Relaxed structures: F-43m GaAs(100) on I-4 Cu2ZnSnS4(100)

4 cells of GaAs(100) on 1 of Cu2ZnSnS4(100), with [010] along [010]; the film is strained by −4.5% and −4.7% in the plane and +4.2% along its normal. The learned potential PET-MAD placed the film on the substrate, for up to three pairs of terminations. DFT then relaxed up to 6 Å on each side of the interface, with the rest of the substrate held and the rest of the film rigid, and the same atoms of each slab alone.

The interface (32 As, 18 Cu, 32 Ga, 36 S, 9 Sn and 9 Zn atoms), relaxed in r2SCAN+rVV10:
136
Lattice="5.3958 0 0 0 10.7689 0 0 0 61.44" pbc="T T F"
S 1.843 4.797 6.631
S 3.369 6.274 6.735
Sn 2.123 8.341 7.845
Zn 5.387 5.524 8.021
Cu 2.264 3.329 8.221
Cu 0.347 10.395 8.611
S 1.499 1.409 9.153
S 4.068 4.079 9.306
S 4.008 9.297 9.319
S 1.252 6.74 9.529
Cu 2.706 5.37 10.624
Zn 2.773 10.751 10.617
Sn 0.036 2.68 10.709
Cu 5.345 8.118 10.771
S 4.066 6.667 11.976
S 1.294 9.521 11.986
S 4.011 1.289 12.102
S 1.458 4.083 12.085
Cu 0 0 13.381
Cu 2.698 2.692 13.381
Zn 0 5.385 13.381
Sn 2.698 8.077 13.381
S 1.393 1.3 14.652
S 3.968 4.085 14.687
S 1.305 6.684 14.809
S 4.125 9.469 14.774
Zn 2.698 0 16.079
Sn 0 2.692 16.079
Cu 2.698 5.385 16.079
Cu 0 8.077 16.079
S 4.091 6.684 17.35
S 1.27 9.469 17.384
S 4.003 1.3 17.507
S 1.428 4.085 17.472
Cu 0 0 18.777
Cu 2.698 2.692 18.777
Zn 0 5.385 18.777
Sn 2.698 8.077 18.777
S 1.393 1.3 20.048
S 3.968 4.085 20.082
S 1.305 6.684 20.205
S 4.125 9.469 20.17
Zn 2.698 0 21.475
Sn 0 2.692 21.475
Cu 2.698 5.385 21.475
Cu 0 8.077 21.475
S 4.091 6.684 22.745
S 1.27 9.469 22.78
S 4.003 1.3 22.902
S 1.428 4.085 22.868
Cu 0 0 24.173
Cu 2.698 2.692 24.173
Zn 0 5.385 24.173
Sn 2.698 8.077 24.173
S 1.401 1.293 25.422
S 3.967 4.083 25.491
S 1.304 6.683 25.594
S 4.125 9.473 25.574
Zn 2.698 0.021 26.873
Sn 0.008 2.666 26.867
Cu 2.683 5.382 26.875
Cu 0.008 8.074 26.864
S 4.072 6.7 28.135
S 1.267 9.469 28.168
S 3.972 1.331 28.314
S 1.398 4.099 28.264
Zn 5.263 5.284 29.548
Cu 2.724 2.765 29.603
Sn 2.673 8.079 29.576
Cu 5.347 10.743 29.556
As 1.323 1.361 30.829
S 4.003 4.012 31.047
S 4.096 9.528 31.047
As 1.21 6.612 31.061
Ga 2.593 0.158 32.401
Ga 0.047 2.638 32.359
Ga 2.733 5.335 32.469
Ga 5.372 8.136 32.49
As 4.045 1.381 33.886
As 1.314 4.029 33.893
As 4.024 6.753 33.91
As 1.363 9.476 33.898
Ga 5.374 0.035 35.36
Ga 2.681 2.7 35.36
Ga 0.003 5.401 35.365
Ga 2.662 8.095 35.378
As 1.332 1.365 36.838
As 4.029 4.059 36.824
As 1.328 6.748 36.842
As 4.032 9.444 36.825
Ga 2.681 0.02 38.298
Ga 5.379 2.712 38.298
Ga 2.681 5.405 38.298
Ga 5.379 8.097 38.298
As 4.03 1.366 39.769
As 1.332 4.058 39.769
As 4.03 6.751 39.769
As 1.332 9.443 39.769
Ga 5.379 0.02 41.24
Ga 2.681 2.712 41.24
Ga 5.379 5.405 41.24
Ga 2.681 8.097 41.24
As 1.332 1.366 42.712
As 4.03 4.058 42.712
As 1.332 6.751 42.712
As 4.03 9.443 42.712
Ga 2.681 0.02 44.183
Ga 5.379 2.712 44.183
Ga 2.681 5.405 44.183
Ga 5.379 8.097 44.183
As 4.03 1.366 45.654
As 1.332 4.058 45.654
As 4.03 6.751 45.654
As 1.332 9.443 45.654
Ga 5.379 0.02 47.125
Ga 2.681 2.712 47.125
Ga 5.379 5.405 47.125
Ga 2.681 8.097 47.125
As 1.332 1.366 48.596
As 4.03 4.058 48.596
As 1.332 6.751 48.596
As 4.03 9.443 48.596
Ga 2.668 0.035 50.073
Ga 5.393 2.698 50.069
Ga 2.668 5.419 50.073
Ga 5.393 8.082 50.069
As 4.029 1.371 51.565
As 1.331 4.055 51.565
As 4.029 6.755 51.565
As 1.331 9.44 51.565
Ga 2.993 3.026 52.987
Ga 5.061 5.087 52.974
Ga 2.993 8.411 52.987
Ga 5.061 10.471 52.974
As 4.003 4.092 54.8
As 4.003 9.477 54.8

The strained slab of F-43m GaAs(100) alone (32 As and 32 Ga atoms), relaxed in r2SCAN+rVV10:
64
Lattice="5.3958 0 0 0 10.7689 0 0 0 38.4" pbc="T T F"
As 1.352 1.391 7.12
As 1.349 6.772 7.119
Ga 2.354 0.336 8.94
Ga 0.298 2.389 8.942
Ga 2.353 5.72 8.939
Ga 0.297 7.773 8.941
As 4.026 1.359 10.361
As 1.321 4.059 10.364
As 4.025 6.744 10.361
As 1.321 9.443 10.364
Ga 2.689 2.724 11.846
Ga 2.689 8.109 11.846
Ga 5.36 0.006 11.856
Ga 5.36 5.391 11.855
As 1.329 1.366 13.308
As 4.023 4.055 13.33
As 1.329 6.751 13.308
As 4.023 9.439 13.33
Ga 2.675 0.018 14.785
Ga 5.373 2.711 14.785
Ga 2.675 5.403 14.785
Ga 5.373 8.095 14.785
As 4.024 1.364 16.256
As 1.327 4.057 16.256
As 4.024 6.749 16.256
As 1.327 9.441 16.256
Ga 5.373 0.018 17.727
Ga 2.675 2.711 17.727
Ga 5.373 5.403 17.727
Ga 2.675 8.095 17.727
As 1.327 1.364 19.198
As 4.024 4.057 19.198
As 1.327 6.749 19.198
As 4.024 9.441 19.198
Ga 2.675 0.018 20.67
Ga 5.373 2.711 20.67
Ga 2.675 5.403 20.67
Ga 5.373 8.095 20.67
As 4.024 1.364 22.141
As 1.327 4.057 22.141
As 4.024 6.749 22.141
As 1.327 9.441 22.141
Ga 5.373 0.018 23.612
Ga 2.675 2.711 23.612
Ga 5.373 5.403 23.612
Ga 2.675 8.095 23.612
As 1.327 1.364 25.083
As 4.024 4.057 25.083
As 1.327 6.749 25.083
As 4.024 9.441 25.083
Ga 2.662 0.033 26.56
Ga 5.388 2.696 26.556
Ga 2.662 5.417 26.56
Ga 5.388 8.081 26.556
As 4.023 1.369 28.052
As 1.325 4.054 28.052
As 4.023 6.753 28.052
As 1.325 9.438 28.052
Ga 2.987 3.024 29.474
Ga 5.055 5.085 29.461
Ga 2.987 8.409 29.474
Ga 5.055 10.47 29.461
As 3.997 4.09 31.287
As 3.997 9.475 31.287

The interface (32 As, 18 Cu, 32 Ga, 36 S, 9 Sn and 9 Zn atoms), relaxed in r2SCAN+rVV10:
136
Lattice="5.3958 0 0 0 10.7689 0 0 0 60.48" pbc="T T F"
S 1.843 4.797 6.568
S 3.369 6.274 6.672
Sn 2.123 8.341 7.782
Zn 5.387 5.524 7.958
Cu 2.264 3.329 8.157
Cu 0.347 10.395 8.547
S 1.499 1.409 9.09
S 4.068 4.079 9.243
S 4.008 9.297 9.255
S 1.252 6.74 9.466
Sn 0.036 2.68 10.646
Cu 2.706 5.37 10.561
Zn 2.773 10.751 10.554
Cu 5.345 8.118 10.708
S 4.066 6.667 11.913
S 1.294 9.521 11.923
S 4.011 1.289 12.039
S 1.458 4.083 12.022
Cu 0 0 13.318
Cu 2.698 2.692 13.318
Zn 0 5.385 13.318
Sn 2.698 8.077 13.318
S 1.393 1.3 14.589
S 3.968 4.085 14.623
S 1.305 6.684 14.746
S 4.125 9.469 14.711
Zn 2.698 0 16.016
Sn 0 2.692 16.016
Cu 2.698 5.385 16.016
Cu 0 8.077 16.016
S 4.091 6.684 17.287
S 1.27 9.469 17.321
S 4.003 1.3 17.444
S 1.428 4.085 17.409
Cu 0 0 18.714
Cu 2.698 2.692 18.714
Zn 0 5.385 18.714
Sn 2.698 8.077 18.714
S 1.393 1.3 19.984
S 3.968 4.085 20.019
S 1.305 6.684 20.141
S 4.125 9.469 20.107
Zn 2.698 0 21.412
Sn 0 2.692 21.412
Cu 2.698 5.385 21.412
Cu 0 8.077 21.412
S 4.091 6.684 22.682
S 1.27 9.469 22.717
S 4.003 1.3 22.839
S 1.428 4.085 22.805
Cu 0 0 24.11
Cu 2.698 2.692 24.11
Zn 0 5.385 24.11
Sn 2.698 8.077 24.11
S 1.407 1.28 25.367
S 3.955 4.083 25.393
S 1.267 6.739 25.542
S 4.14 9.468 25.495
Sn 5.365 2.655 26.783
Cu 2.673 5.43 26.763
Zn 2.665 10.69 26.824
Cu 0.028 8.156 26.92
S 4.02 6.754 28.001
S 1.419 4.081 28.08
S 4.007 1.227 28.247
S 1.323 9.5 28.26
Cu 0.698 0.675 29.209
Zn 5.223 5.347 29.348
Cu 2.524 2.58 29.425
Sn 3.075 8.327 29.79
S 4.064 3.821 30.597
S 1.45 6.514 30.573
Ga 0.461 2.411 30.877
Ga 0.442 7.58 32.267
As 4.036 6.226 33.012
As 1.844 9.383 32.965
As 4.819 1.46 33.127
As 1.186 3.268 33.157
Ga 3.012 2.382 34.522
Ga 0.171 5.102 34.518
Ga 2.982 7.835 34.504
Ga 0.408 10.502 34.561
As 1.628 6.436 35.973
As 4.371 9.153 35.992
As 1.731 1.036 36.09
As 4.287 3.764 36.064
Ga 0.306 2.406 37.477
Ga 2.96 5.134 37.503
Ga 0.302 7.784 37.471
Ga 3.044 10.448 37.523
As 4.353 1.058 38.975
As 1.655 3.75 38.975
As 4.353 6.442 38.975
As 1.655 9.134 38.975
Ga 3.004 2.404 40.446
Ga 0.306 5.096 40.446
Ga 3.004 7.788 40.446
Ga 0.306 10.48 40.446
As 1.655 1.058 41.917
As 4.353 3.75 41.917
As 1.655 6.442 41.917
As 4.353 9.134 41.917
Ga 0.306 2.404 43.388
Ga 3.004 5.096 43.388
Ga 0.306 7.788 43.388
Ga 3.004 10.48 43.388
As 4.353 1.058 44.86
As 1.655 3.75 44.86
As 4.353 6.442 44.86
As 1.655 9.134 44.86
Ga 3.004 2.404 46.331
Ga 0.306 5.096 46.331
Ga 3.004 7.788 46.331
Ga 0.306 10.48 46.331
As 1.655 1.058 47.802
As 4.353 3.75 47.802
As 1.655 6.442 47.802
As 4.353 9.134 47.802
Ga 0.306 2.404 49.273
Ga 3.004 5.096 49.273
Ga 0.306 7.788 49.273
Ga 3.004 10.48 49.273
As 4.342 1.052 50.732
As 1.655 3.76 50.733
As 4.342 6.437 50.732
As 1.655 9.145 50.733
Ga 2.997 2.401 52.233
Ga 0.299 5.095 52.238
Ga 2.997 7.785 52.233
Ga 0.299 10.48 52.238
As 1.396 1.312 53.787
As 4.597 3.491 53.788
As 1.396 6.697 53.787
As 4.597 8.875 53.788
Ga 2.992 5.09 53.911
Ga 2.992 10.474 53.911

The strained slab of F-43m GaAs(100) alone (32 As and 32 Ga atoms), relaxed in r2SCAN+rVV10:
64
Lattice="5.3958 0 0 0 10.7689 0 0 0 34.56" pbc="T T F"
Ga 0.307 2.416 6.723
Ga 0.307 7.8 6.722
As 4.102 0.816 6.891
As 1.908 4.015 6.89
As 4.101 6.2 6.89
As 1.909 9.399 6.889
Ga 3.004 2.415 8.454
Ga 0.306 5.108 8.455
Ga 3.004 7.799 8.454
Ga 0.307 10.492 8.455
As 1.648 1.077 9.941
As 4.362 3.751 9.941
As 1.647 6.462 9.941
As 4.362 9.136 9.941
Ga 0.306 2.413 11.415
Ga 3.003 5.105 11.398
Ga 0.306 7.797 11.415
Ga 3.004 10.489 11.398
As 4.353 1.065 12.875
As 1.655 3.758 12.875
As 4.353 6.45 12.875
As 1.655 9.142 12.875
Ga 3.004 2.412 14.346
Ga 0.306 5.104 14.346
Ga 3.004 7.796 14.346
Ga 0.306 10.488 14.346
As 1.655 1.065 15.817
As 4.353 3.758 15.817
As 1.655 6.45 15.817
As 4.353 9.142 15.817
Ga 0.306 2.412 17.288
Ga 3.004 5.104 17.288
Ga 0.306 7.796 17.288
Ga 3.004 10.488 17.288
As 4.353 1.065 18.759
As 1.655 3.758 18.759
As 4.353 6.45 18.759
As 1.655 9.142 18.759
Ga 3.004 2.412 20.23
Ga 0.306 5.104 20.23
Ga 3.004 7.796 20.23
Ga 0.306 10.488 20.23
As 1.655 1.065 21.702
As 4.353 3.758 21.702
As 1.655 6.45 21.702
As 4.353 9.142 21.702
Ga 0.306 2.412 23.173
Ga 3.004 5.104 23.173
Ga 0.306 7.796 23.173
Ga 3.004 10.488 23.173
As 4.343 1.06 24.632
As 1.656 3.768 24.633
As 4.343 6.445 24.632
As 1.656 9.152 24.633
Ga 2.997 2.409 26.133
Ga 0.3 5.103 26.137
Ga 2.997 7.793 26.133
Ga 0.3 10.488 26.137
As 1.397 1.32 27.687
As 4.598 3.499 27.687
As 1.397 6.705 27.687
As 4.598 8.883 27.687
Ga 2.993 5.098 27.81
Ga 2.993 10.482 27.81

The interface (32 As, 18 Cu, 32 Ga, 36 S, 9 Sn and 9 Zn atoms), relaxed in r2SCAN+rVV10:
136
Lattice="5.3958 0 0 0 10.7689 0 0 0 64" pbc="T T F"
S 1.429 9.623 7.71
S 3.938 6.584 7.775
Sn 2.661 8.156 9.024
Cu 0.255 10.191 9.417
Zn 5.148 5.97 9.475
Cu 2.686 2.675 10.242
S 1.24 1.166 10.568
S 4.138 4.163 10.62
S 1.423 6.748 10.718
S 4.058 9.38 10.699
Cu 2.729 5.372 11.995
Cu 0.019 8.05 11.979
Zn 2.709 10.719 11.993
Sn 0.029 2.676 12.084
S 4.102 6.687 13.295
S 1.262 9.462 13.333
S 1.463 4.11 13.429
S 3.975 1.28 13.458
Cu 0 0 14.721
Cu 2.698 2.692 14.721
Zn 0 5.385 14.721
Sn 2.698 8.077 14.721
S 1.393 1.3 15.992
S 3.968 4.085 16.026
S 1.305 6.684 16.149
S 4.125 9.469 16.114
Zn 2.698 0 17.419
Sn 0 2.692 17.419
Cu 2.698 5.385 17.419
Cu 0 8.077 17.419
S 4.091 6.684 18.69
S 1.27 9.469 18.724
S 4.003 1.3 18.847
S 1.428 4.085 18.812
Cu 0 0 20.117
Cu 2.698 2.692 20.117
Zn 0 5.385 20.117
Sn 2.698 8.077 20.117
S 1.393 1.3 21.388
S 3.968 4.085 21.422
S 1.305 6.684 21.545
S 4.125 9.469 21.51
Zn 2.698 0 22.815
Sn 0 2.692 22.815
Cu 2.698 5.385 22.815
Cu 0 8.077 22.815
S 4.091 6.684 24.085
S 1.27 9.469 24.12
S 4.003 1.3 24.243
S 1.428 4.085 24.208
Cu 0 0 25.513
Cu 2.698 2.692 25.513
Zn 0 5.385 25.513
Sn 2.698 8.077 25.513
S 1.377 1.318 26.765
S 3.936 4.11 26.833
S 1.296 6.67 26.948
S 4.184 9.439 26.88
Zn 2.775 0.031 28.108
Sn 5.393 2.728 28.198
Cu 2.665 5.394 28.282
Cu 5.371 8.007 28.276
S 1.432 9.433 29.349
S 3.972 6.737 29.549
S 3.919 1.385 29.646
S 1.359 4.086 29.673
Cu 5.256 10.614 30.35
Zn 5.227 5.385 30.934
Cu 2.736 2.845 30.962
Sn 2.668 8.245 31.157
S 4.917 9.04 31.871
S 1.27 6.586 32.379
As 3.953 4.014 32.533
Ga 2.129 1.859 33.34
As 2.407 10.167 33.33
Ga 2.622 5.525 33.889
Ga 0.025 2.918 34.089
Ga 4.492 9.142 34.111
As 3.706 7.201 35.284
As 0.98 10.008 35.317
As 3.66 1.87 35.383
As 1.077 4.58 35.468
Ga 5.098 5.986 36.833
Ga 2.317 8.54 36.765
Ga 5.039 0.603 36.875
Ga 2.46 3.276 36.906
As 1.049 1.914 38.322
As 3.779 4.633 38.341
As 1.03 7.287 38.334
As 3.705 9.916 38.262
Ga 2.387 0.55 39.782
Ga 5.085 3.243 39.782
Ga 2.387 5.935 39.782
Ga 5.085 8.627 39.782
As 3.736 1.897 41.254
As 1.038 4.589 41.254
As 3.736 7.281 41.254
As 1.038 9.973 41.254
Ga 5.085 0.55 42.725
Ga 2.387 3.243 42.725
Ga 5.085 5.935 42.725
Ga 2.387 8.627 42.725
As 1.038 1.897 44.196
As 3.736 4.589 44.196
As 1.038 7.281 44.196
As 3.736 9.973 44.196
Ga 2.387 0.55 45.667
Ga 5.085 3.243 45.667
Ga 2.387 5.935 45.667
Ga 5.085 8.627 45.667
As 3.736 1.897 47.138
As 1.038 4.589 47.138
As 3.736 7.281 47.138
As 1.038 9.973 47.138
Ga 5.085 0.55 48.609
Ga 2.387 3.243 48.609
Ga 5.085 5.935 48.609
Ga 2.387 8.627 48.609
As 1.038 1.897 50.08
As 3.736 4.589 50.08
As 1.038 7.281 50.08
As 3.736 9.973 50.08
Ga 2.401 0.536 51.553
Ga 5.071 3.257 51.558
Ga 2.401 5.92 51.553
Ga 5.071 8.642 51.558
As 3.734 1.894 53.05
As 1.036 4.593 53.05
As 3.734 7.278 53.05
As 1.036 9.978 53.05
Ga 0.001 0.864 54.471
Ga 2.069 2.925 54.458
Ga 0.001 6.249 54.471
Ga 2.069 8.309 54.458
As 1.01 1.93 56.285
As 1.01 7.315 56.285
